Tetragonal Ba3BeN2Se from first principles

This crystal was built from Sr3BeN2O (P4/mmm; itself a constructed crystal) by replacing Sr by Ba, then replacing O by Se.

Our DFT code relaxed the cell in HSE06, with our DFT code's soft PAW datasets, plane waves to 420 eV, Gaussian smearing of 0.02 eV. A copy was also relaxed with r2SCAN (our DFT code) and the hybrid HISS+SOC (our DFT code).

Computing times, on virtual CPUs of a shared AMD EPYC server
Method | k-points | One run
HSE06 (our DFT code) | 6×6×3 | 56 s on 2 CPUs
r2SCAN (our DFT code) | 6×6×3 | 31 s on 1 CPU
LAK (VASP) | 6×6×3 | not given
mBEEF (VASP) | 6×6×3 | not given
HISS+SOC (our DFT code) | 4×4×2 | 2.5 min on 2 CPUs
One run is the wall time to compute the 7-atom cell from scratch, at fixed geometry with those k-points, plus any analysis of its bands, orbitals and charges, which differs between methods. Semilocal runs correct the energies, forces and stresses of HISS+SOC (our DFT code) for a coarse k-mesh, and a single run's time leaves them out.

A machine-learned potential finds that this structure, once disturbed, distorts and gains at least 129 meV per atom. HISS is a doubly range-separated hybrid on PBE, with exact exchange only at middle range.

data_Ba3BeN2Se
_symmetry_space_group_name_H-M 'P4/mmm'
_symmetry_Int_Tables_number 123
_cell_length_a 4.29
_cell_length_b 4.29
_cell_length_c 9.7
_cell_angle_alpha 90
_cell_angle_beta 90
_cell_angle_gamma 90
loop_
_atom_site_label
_atom_site_fract_x
_atom_site_fract_y
_atom_site_fract_z
Be1 0 0 0.5
N1 0 0 0.3392
Se1 0.5 0.5 0
Ba1 0 0 0
Ba2 0.5 0.5 0.3206

Property | HSE06 | r2SCAN | HISS+SOC
Band gap (eV) | 0.80 | 0.38 | 1.06
Formation energy (eV/atom) | −0.920 | −1.072 | n/a
Volume per atom (Å³) | 25.50 | 25.66 | 25.31
Harmonic-mean electron mass (m_e) | n/a | 0.425 | 0.406
Harmonic-mean hole mass (m_e) | n/a | 0.81 | 0.78
Highest TO phonon at Γ (cm⁻¹) | 1145 | 1134 | n/a

In HSE06 the gap is nearly direct. LDA in the program GPAW disagrees on the band gap, giving 0.06 eV. All-electron PBEsol in the program FLEUR disagrees on the band gap, giving 0.07 eV. The cohesive energies that follow leave out zero-point motion and spin-orbit coupling. Auxiliary-field quantum Monte Carlo (AFQMC, in our DFT code with VASP) gives a cohesive energy of 4.11 ± 0.08 eV/atom at the HSE06 geometry, while PBEsol gives 4.37, r2SCAN gives 4.21, Hartree-Fock gives 2.32 and the RPA on Hartree-Fock's orbitals gives 3.79.

At 0 K, HSE06 finds it unstable, with imaginary vibration at the zone centre (down to 124i cm⁻¹).